Relaxed point defects in Sc2TeS2 (Immm)

Each is one defect in a periodic cell, named by the atoms that it adds and removes. Nearby atoms may have rearranged, and its site needn't be the most stable one. Unless it was free, the lattice is the bulk crystal's, which may come from another functional.

One interstitial Ni atom (NiS20Sc20Te10, charge +3, atomic moments summing to 1.1 μB), relaxed in HSE06:
51
Lattice="-3.8995 10.1589 0 -5.8493 -7.6192 -6.2654 -9.7488 -2.5397 6.2654" pbc="T T T"
Sc -5.867 -2.535 -4.224
Sc -9.715 -2.509 -4.129
Sc -9.7 2.515 -4.054
Sc -9.72 -7.594 -3.999
S -9.753 -5.076 -3.883
S -5.854 -5.1 -3.884
S -9.719 0.007 -3.77
S -5.853 0.005 -3.823
S -7.785 -2.546 -2.498
S -3.89 -2.542 -2.518
S -11.689 -7.621 -2.414
S -11.65 -2.544 -2.445
S -7.751 2.537 -2.384
S -11.648 2.561 -2.386
Sc -7.784 5.055 -2.27
Sc -7.802 -5.053 -2.215
Sc -3.886 0.033 -2.24
Sc -11.683 -5.078 -2.129
Sc -15.626 -0.009 -2.053
Sc -7.788 -0.03 -2.14
Sc -11.638 -0.004 -2.043
Te -13.63 -5.077 -0.01
Te -9.668 -5.123 -0.036
Te -5.731 -0.552 0.02
Te -2.026 -0.561 0.018
Te -9.665 -0.05 0.03
Te -17.583 0.039 0.032
Te -13.625 0.009 0.01
Te -9.628 5.644 -0.021
Te -5.927 5.629 -0.022
Ni -7.777 7.62 -0.003
Sc -11.626 -5.069 2.049
Sc -15.571 -0.001 2.128
Sc -11.665 0.005 2.13
Sc -7.8 -0.018 2.214
Sc -7.769 5.047 2.237
Sc -11.678 5.1 2.151
S -11.667 -2.53 2.44
S -15.564 2.543 2.41
S -7.768 2.53 2.413
S -11.65 2.558 2.413
S -7.774 -2.54 2.495
S -7.764 7.622 2.514
S -13.634 0.01 3.848
S -13.63 5.081 3.767
S -9.735 5.07 3.823
S -9.752 -0.017 3.852
Sc -13.604 2.559 4.049
Sc -9.724 -2.559 4.112
Sc -9.736 2.536 4.133
Te -11.735 2.59 6.23

One interstitial Ni atom (NiS20Sc20Te10, charge +2, atomic moments summing to 1.8 μB), relaxed in HSE06:
51
Lattice="-3.8995 10.1589 0 -5.8493 -7.6192 -6.2654 -9.7488 -2.5397 6.2654" pbc="T T T"
Sc -5.865 -2.534 -4.189
Sc -9.725 -2.512 -4.137
Sc -9.713 2.526 -4.091
S -5.842 -5.092 -3.854
S -9.743 -5.066 -3.848
S -9.715 0.008 -3.783
S -5.839 0.004 -3.818
S -11.664 -2.543 -2.453
S -7.789 -2.546 -2.485
S -3.889 -2.544 -2.469
S -11.684 -7.622 -2.438
S -7.761 2.527 -2.416
S -11.66 2.553 -2.418
Sc -7.786 -5.063 -2.177
Sc -3.886 0.04 -2.193
Sc -7.784 5.04 -2.211
Sc -11.682 -5.08 -2.124
Sc -15.625 -0.007 -2.088
Sc -11.641 -0.004 -2.079
Sc -7.777 -0.026 -2.133
Te -13.63 -5.084 0.008
Te -9.687 -5.139 -0.016
Te -5.765 -0.423 0.017
Te -1.998 -0.446 0.013
Te -13.627 0.013 -0.006
Te -9.687 -0.023 0.012
Te -17.564 0.053 0.011
Te -9.653 5.524 -0.014
Te -5.894 5.506 -0.018
Ni -7.778 7.621 -0.003
Sc -11.629 -5.072 2.085
Sc -15.575 0.001 2.123
Sc -11.663 0.008 2.125
Sc -11.663 5.093 2.14
Sc -7.786 -0.017 2.176
Sc -3.872 0.04 2.208
Sc -7.77 5.04 2.19
S -11.677 -2.531 2.448
S -15.57 2.543 2.434
S -7.771 2.528 2.437
S -11.659 2.554 2.436
S -7.782 -2.54 2.481
S -7.766 7.624 2.464
S -13.631 0.013 3.823
S -9.743 -0.013 3.83
S -13.621 5.082 3.779
S -9.725 5.072 3.816
Sc -9.737 -2.551 4.122
Sc -9.735 2.533 4.137
Sc -13.62 2.559 4.087
Te -11.712 2.56 6.246

One interstitial Ni atom (NiS20Sc20Te10, charge +1, atomic moments summing to 1 μB), loosely relaxed in HSE06:
51
Lattice="-3.8995 10.1589 0 -5.8493 -7.6192 -6.2654 -9.7488 -2.5397 6.2654" pbc="T T T"
Sc -5.856 -2.527 -4.166
Sc -9.726 -2.549 -4.124
Sc -9.736 2.558 -4.108
S -9.748 -5.076 -3.828
S -5.87 -5.073 -3.846
S -9.746 0.009 -3.832
S -5.877 0.012 -3.818
S -11.702 -7.632 -2.456
S -11.695 -2.548 -2.469
S -7.794 -2.541 -2.467
S -3.907 -2.542 -2.491
S -11.698 2.537 -2.45
S -7.792 2.544 -2.443
Sc -3.94 -0.009 -2.185
Sc -7.839 5.09 -2.19
Sc -11.704 -5.084 -2.139
Sc -7.805 -5.079 -2.136
Sc -15.613 -0.014 -2.11
Sc -11.7 -0.009 -2.121
Sc -7.795 -0.008 -2.102
Te -13.645 -5.07 -0.01
Te -9.748 -5.09 -0.017
Te -5.835 -0.055 -0.007
Te -1.95 -0.123 0.007
Te -17.562 -0.012 -0.003
Te -13.641 0.002 -0.005
Te -9.753 -0.024 -0.002
Te -9.735 5.113 -0.017
Te -5.841 5.215 -0.007
Ni -5.832 7.627 1.087
Sc -11.689 -5.075 2.108
Sc -15.594 0.013 2.132
Sc -11.689 -0.008 2.132
Sc -7.792 -0.001 2.129
Sc -11.686 5.079 2.104
Sc -7.805 5.058 2.141
Sc -3.904 0.02 2.16
S -7.772 -2.539 2.444
S -15.597 2.543 2.445
S -11.675 2.537 2.424
S -7.797 2.536 2.442
S -7.78 7.622 2.426
S -11.7 -2.536 2.454
S -13.646 -0.004 3.82
S -9.749 -0.019 3.811
S -13.643 5.073 3.783
S -9.75 5.072 3.793
Sc -9.716 -2.556 4.08
Sc -13.613 2.541 4.07
Sc -9.749 2.528 4.126
Te -11.715 2.598 6.244

One interstitial Ni atom (NiS20Sc20Te10), relaxed in HSE06:
51
Lattice="-3.8995 10.1589 0 -5.8493 -7.6192 -6.2654 -9.7488 -2.5397 6.2654" pbc="T T T"
Sc -5.856 -2.53 -4.174
Sc -9.786 -2.512 -4.14
Sc -9.785 2.513 -4.131
S -9.746 -5.077 -3.86
S -5.872 -5.08 -3.866
S -9.771 0.007 -3.798
S -5.88 0.012 -3.817
S -11.681 -7.636 -2.461
S -7.807 -2.541 -2.498
S -3.915 -2.55 -2.509
S -11.694 -2.574 -2.429
S -7.809 2.541 -2.449
S -11.696 2.559 -2.415
Sc -11.692 -5.098 -2.172
Sc -7.81 -5.072 -2.172
Sc -3.947 -0.02 -2.169
Sc -7.84 5.08 -2.203
Sc -15.57 -0.016 -2.126
Sc -11.7 -0.007 -2.116
Sc -7.832 -0.011 -2.12
Te -5.845 5.442 -0.051
Te -13.65 -5.074 -0.037
Te -9.743 -5.067 -0.028
Te -1.951 -0.343 -0.027
Te -5.843 -0.072 -0.01
Te -17.55 -0.031 -0.002
Te -13.652 -0.002 0.022
Te -9.745 -0.023 0.014
Te -9.726 5.122 -0.03
Ni -5.852 7.628 1.349
Sc -11.697 -5.07 2.091
Sc -15.611 0.006 2.143
Sc -11.689 -0.004 2.148
Sc -7.771 0.006 2.137
Sc -3.851 -0.021 2.136
Sc -11.667 5.088 2.099
Sc -7.744 5.114 2.118
S -15.598 2.543 2.432
S -11.679 2.542 2.421
S -7.788 2.55 2.425
S -11.702 -2.532 2.465
S -7.766 -2.533 2.452
S -7.767 7.623 2.467
S -13.64 5.069 3.748
S -13.653 -0.009 3.834
S -9.742 -0.019 3.822
S -9.731 5.068 3.777
Sc -9.715 -2.561 4.096
Sc -13.626 2.541 4.074
Sc -9.744 2.535 4.104
Te -11.715 2.618 6.245

One interstitial Ni atom (NiS20Sc20Te10, charge +4), relaxed in HSE06:
51
Lattice="-3.8995 10.1589 0 -5.8493 -7.6192 -6.2654 -9.7488 -2.5397 6.2654" pbc="T T T"
Sc -5.931 -2.558 -4.185
Sc -9.752 -2.524 -4.098
Sc -9.72 2.498 -4.066
S -9.791 -5.081 -3.859
S -5.875 -5.117 -3.864
S -9.726 -0.012 -3.809
S -5.866 -0.019 -3.847
S -7.825 -2.565 -2.458
S -11.707 -7.648 -2.431
S -11.681 -2.558 -2.422
S -11.675 2.541 -2.413
S -7.758 2.504 -2.414
S -3.918 -2.556 -2.337
Sc -3.906 0.058 -2.26
Sc -7.802 5 -2.261
Sc -7.828 -5.075 -2.208
Sc -7.796 -0.053 -2.173
Sc -11.7 -5.105 -2.084
Sc -15.678 -0.028 -2.087
Sc -11.62 -0.018 -2.086
Te -13.645 0.015 -0.067
Te -9.674 -5.211 -0.01
Te -5.721 -0.582 0.008
Te -2.088 -0.579 0.004
Te -9.671 0.027 0.009
Te -17.623 0.065 0
Te -2.028 5.04 -0.015
Te -9.613 5.622 -0.007
Te -5.98 5.623 -0.012
Ni -7.8 7.601 -0.005
Te -13.651 -5.122 0.063
Sc -11.616 -5.089 2.079
Sc -15.597 -0.012 2.078
Sc -11.689 -0.008 2.088
Sc -7.832 -0.048 2.213
Sc -11.693 5.074 2.179
Sc -3.9 0.042 2.252
Sc -7.793 4.984 2.255
S -7.782 7.598 2.328
S -11.703 -2.551 2.411
S -15.59 2.53 2.425
S -11.657 2.54 2.432
S -7.81 -2.565 2.461
S -7.785 2.492 2.461
S -13.663 0.011 3.801
S -9.791 -0.039 3.83
S -13.639 5.067 3.799
S -9.746 5.054 3.845
Sc -13.617 2.55 4.048
Sc -9.758 -2.572 4.079
Sc -9.759 2.51 4.174
